Relaxed structures: NiGa with Au on 2 of 10 Ni sites and Sn on 1 of 10 Ga sites

The cell and atoms relaxed within their starting symmetry. The learned potential PET-MAD chose the sites of any additives.

The crystal (Au2Ga9Ni8Sn), relaxed in r2SCAN:
{"group": "P-1", "cell": {"a": 6.583, "b": 6.85, "c": 7.055, "alpha": 62.02, "beta": 76.83, "gamma": 80.97}, "sites": [["Au", "2i", 0.071, 0.6709, 0.0352], ["Ga", "1g", 0, 0.5, 0.5], ["Ga", "2i", 0.0656, 0.2222, 0.3333], ["Ga", "2i", 0.2744, 0.075, 0.921], ["Ga", "2i", 0.3194, 0.8866, 0.6345], ["Ga", "2i", 0.3684, 0.6894, 0.3294], ["Ni", "2i", 0.0236, 0.9, 0.2645], ["Ni", "2i", 0.2929, 0.5011, 0.7276], ["Ni", "2i", 0.346, 0.276, 0.5028], ["Ni", "2i", 0.3924, 0.0718, 0.2278], ["Sn", "1e", 0.5, 0.5, 0]]}
